Relaxed structures: TiN(001) on Hf-ended SrHfO3(101) (orthorhombic perovskite structure)

The metal film is strained to fit the substrate, and the learned potential PET-MAD placed it. DFT then relaxed the substrate's upper half and the film's two nearest planes, with the rest of the film rigid.

The substrate's slab alone (12 Hf, 36 O and 12 Sr atoms), relaxed in r2SCAN+rVV10:
60
Lattice="0 -8.1393 0 8.1563 0 0 0 0 29.9483" pbc="T T F"
O 6.045 -7.808 5.519
O 6.045 -4.402 5.519
O 2.281 -3.724 5.5
O 2.281 -0.348 5.5
Sr 0.369 -2.035 5.574
Sr 4.061 -2.036 5.59
Sr 4.154 -6.105 5.717
Sr 7.92 -6.105 5.688
O 1.788 -6.105 7.154
O 0.062 -3.698 7.348
O 0.062 -0.373 7.348
O 5.749 -2.035 7.35
Hf 2.1 -8.119 7.498
Hf 2.1 -4.091 7.498
Hf 6.171 -4.058 7.513
Hf 6.171 -0.013 7.513
O 4.136 -7.763 7.739
O 4.136 -4.447 7.739
O 6.572 -6.105 7.79
O 2.399 -2.035 7.832
Sr 0.141 -2.035 9.475
Sr 4.247 -2.035 9.549
O 1.866 -7.838 9.585
O 1.866 -4.372 9.585
O 6.409 -3.755 9.592
O 6.409 -0.316 9.592
Sr 4.013 -6.105 9.701
Sr 8.139 -6.105 9.743
O 5.948 -6.104 11.267
O 4.13 -3.784 11.392
O 1.767 -2.034 11.365
O 4.131 -0.284 11.391
Hf 2.083 -4.062 11.611
Hf 6.18 -4.064 11.605
Hf 2.083 -0.006 11.611
Hf 6.18 -0.004 11.605
O 0.053 -7.83 11.862
O 2.426 -6.104 11.901
O 0.053 -4.377 11.862
O 6.386 -2.034 12.009
O 5.926 -7.823 13.66
O 5.925 -4.379 13.66
O 2.293 -3.724 13.673
Sr 4.247 -2.034 13.676
O 2.293 -0.346 13.673
Sr 0.015 -6.103 13.838
Sr 0.102 -2.034 13.752
Sr 4.054 -6.103 13.876
O 2.031 -6.103 15.449
O 0.045 -4.026 15.395
O 6.149 -2.033 15.4
O 0.045 -0.04 15.395
Hf 6.145 -8.102 15.587
Hf 6.145 -4.102 15.588
Hf 2.103 -4.004 15.608
Hf 2.103 -0.063 15.608
O 4.123 -8.089 15.781
O 4.123 -4.116 15.782
O 6.286 -6.102 15.916
O 2.034 -2.033 16.039

The strained film alone (32 N and 32 Ti atoms), relaxed in r2SCAN+rVV10:
64
Lattice="0 -8.1393 0 8.1563 0 0 0 0 29.9483" pbc="T T F"
N 2.174 -6.438 18.137
N 6.252 -6.438 18.137
N 0.135 -4.403 18.137
N 4.213 -4.403 18.137
N 2.174 -2.368 18.137
N 6.252 -2.368 18.137
N 0.135 -0.333 18.137
N 4.213 -0.333 18.137
Ti 0.136 -6.438 18.319
Ti 4.214 -6.438 18.319
Ti 2.175 -4.403 18.319
Ti 6.253 -4.403 18.319
Ti 0.136 -2.368 18.319
Ti 4.214 -2.368 18.319
Ti 2.175 -0.333 18.319
Ti 6.253 -0.333 18.319
Ti 2.174 -6.437 20.348
Ti 6.253 -6.437 20.348
Ti 0.135 -4.402 20.348
Ti 4.213 -4.402 20.348
Ti 2.174 -2.368 20.348
Ti 6.253 -2.368 20.348
Ti 0.135 -0.333 20.348
Ti 4.213 -0.333 20.348
N 0.135 -6.437 20.361
N 4.213 -6.437 20.361
N 2.174 -4.402 20.361
N 6.253 -4.402 20.361
N 0.135 -2.368 20.361
N 4.213 -2.368 20.361
N 2.174 -0.333 20.361
N 6.253 -0.333 20.361
Ti 0.135 -6.438 22.523
N 2.174 -6.438 22.523
Ti 4.213 -6.438 22.523
N 6.252 -6.438 22.523
N 0.135 -4.403 22.523
Ti 2.174 -4.403 22.523
N 4.213 -4.403 22.523
Ti 6.252 -4.403 22.523
Ti 0.135 -2.368 22.523
N 2.174 -2.368 22.523
Ti 4.213 -2.368 22.523
N 6.252 -2.368 22.523
N 0.135 -0.334 22.523
Ti 2.174 -0.334 22.523
N 4.213 -0.334 22.523
Ti 6.252 -0.334 22.523
N 0.135 -6.438 24.635
Ti 2.174 -6.438 24.635
N 4.213 -6.438 24.635
Ti 6.252 -6.438 24.635
Ti 0.135 -4.403 24.635
N 2.174 -4.403 24.635
Ti 4.213 -4.403 24.635
N 6.252 -4.403 24.635
N 0.135 -2.368 24.635
Ti 2.174 -2.368 24.635
N 4.213 -2.368 24.635
Ti 6.252 -2.368 24.635
Ti 0.135 -0.334 24.635
N 2.174 -0.334 24.635
Ti 4.213 -0.334 24.635
N 6.252 -0.334 24.635
